Relaxed point defects in Ag2GaBO4 (I-4)

Each is one defect in a periodic cell, named by the atoms that it adds and removes. Nearby atoms may have rearranged, and its site needn't be the most stable one. Unless it was free, the lattice is the bulk crystal's, which may come from another functional.

B in place of one O atom (Ag16B9Ga8O31, charge -1), relaxed in r2SCAN:
64
Lattice="-9.7885 0 0 0 -9.7885 0 -4.8943 -4.8943 7.5068" pbc="T T T"
Ga -2.464 -2.467 0.004
Ag -0.053 -0.029 0.038
Ag -4.934 -9.604 0.086
Ga -7.405 -2.442 0.076
O -7.998 -8.718 0.961
O -6.642 -5.928 0.963
O -6.691 -1.032 1.008
O -1.884 -1.024 1.047
O -3.066 -8.658 1.09
O -1.802 -5.967 1.052
O -8.007 -3.885 1.062
O -3.067 -3.858 1.077
B -7.377 -9.792 1.802
B -7.309 -4.932 1.846
Ag -4.894 -2.446 1.843
B -2.48 -9.769 1.89
Ag -4.916 -7.297 1.885
B -2.427 -4.914 1.89
Ag -9.872 -2.483 1.867
Ag -9.803 -7.441 1.964
O -8.471 -10.475 2.526
O -6.349 -9.118 2.649
O -3.581 -10.377 2.699
O -8.33 -5.643 2.712
O -3.47 -5.552 2.747
O -11.138 -4.31 2.736
O -6.281 -4.284 2.687
O -11.225 -9.212 2.763
Ga -4.969 -9.724 3.727
Ga -9.721 -4.942 3.746
Ga -4.883 -4.884 3.734
Ag -7.378 -2.426 3.669
Ag -2.519 -2.436 3.712
Ga -9.747 -9.847 3.773
Ag -12.157 -7.364 3.804
Ag -7.393 -7.394 3.99
O -10.36 -11.428 4.573
O -5.552 -11.156 4.771
O -4.301 -8.38 4.817
O -5.501 -6.248 4.819
O -4.302 -3.467 4.761
O -10.382 -6.247 4.88
O -9.045 -3.633 4.873
B -8.967 -8.516 5.041
Ag -7.261 -9.761 5.444
Ag -12.201 -9.776 5.492
B -9.787 -12.334 5.562
B -4.909 -12.209 5.605
Ag -12.227 -4.866 5.58
B -4.835 -7.272 5.672
Ag -7.299 -4.965 5.731
B -9.767 -7.237 5.797
O -10.904 -12.887 6.372
O -13.621 -11.563 6.412
O -13.496 -6.633 6.371
O -5.95 -12.826 6.462
O -8.814 -11.648 6.486
O -10.877 -7.928 6.58
O -5.77 -7.793 6.687
O -8.86 -6.569 6.767
Ag -9.76 -9.749 7.087
Ag -4.942 -9.797 7.433
Ga -12.239 -12.211 7.462
Ga -7.352 -12.211 7.489

B in place of one O atom (Ag16B9Ga8O31, charge +2, atomic moments summing to 0.8 μB), loosely relaxed in r2SCAN:
64
Lattice="-9.7885 0 0 0 -9.7885 0 -4.8943 -4.8943 7.5068" pbc="T T T"
Ga -2.443 -7.39 0.03
Ga -2.289 -2.557 0.1
Ga -7.472 -2.38 0.057
Ag -4.925 -9.693 0.171
O -6.695 -5.899 0.942
O -1.781 -5.967 1.021
O -6.803 -0.931 0.967
O -3.029 -8.801 1.071
O -8.048 -8.647 1.055
O -3.054 -3.913 1.061
O -8.007 -3.82 1.052
O -1.763 -1.118 1.087
Ag -9.807 -7.306 1.73
B -7.267 -4.873 1.833
B -2.512 -9.925 1.91
B -7.414 -9.729 1.867
Ag -4.965 -7.325 1.89
B -2.425 -4.955 1.89
Ag -4.955 -2.485 1.886
Ag -9.786 -2.412 1.967
O -3.691 -10.562 2.568
O -6.185 -4.231 2.589
O -8.447 -10.41 2.683
O -6.373 -9.111 2.743
O -3.45 -5.617 2.745
O -8.229 -5.498 2.783
O -11.191 -4.312 2.784
O -11.405 -9.445 2.958
Ag -2.384 -7.46 3.546
Ga -9.65 -4.719 3.624
Ga -4.958 -9.836 3.72
Ga -4.882 -4.918 3.715
Ag -7.336 -2.453 3.73
Ag -12.219 -12.193 3.817
Ga -9.751 -9.728 3.818
B -9.863 -7.493 3.868
Ag -7.538 -7.453 3.873
O -4.23 -8.436 4.701
O -5.559 -6.372 4.654
O -4.319 -3.491 4.748
O -10.346 -11.21 4.806
O -5.603 -11.166 4.833
O -10.046 -6.438 4.752
O -9.087 -3.55 4.886
Ag -12.244 -9.791 5.537
B -4.881 -7.381 5.515
B -4.912 -12.228 5.618
Ag -7.497 -9.794 5.56
Ag -7.194 -4.865 5.631
Ag -12.295 -4.818 5.613
B -9.758 -12.253 5.664
B -9.784 -6.965 6.122
O -13.602 -6.706 6.321
O -10.855 -12.913 6.437
O -13.614 -11.599 6.411
O -5.936 -8.025 6.372
O -5.909 -12.871 6.52
O -8.739 -11.633 6.536
O -8.537 -6.712 6.531
O -10.76 -7.723 6.651
Ag -9.773 -9.772 7.405
Ag -4.866 -9.796 7.445
Ga -12.232 -12.221 7.466
Ag -4.893 -4.955 7.487
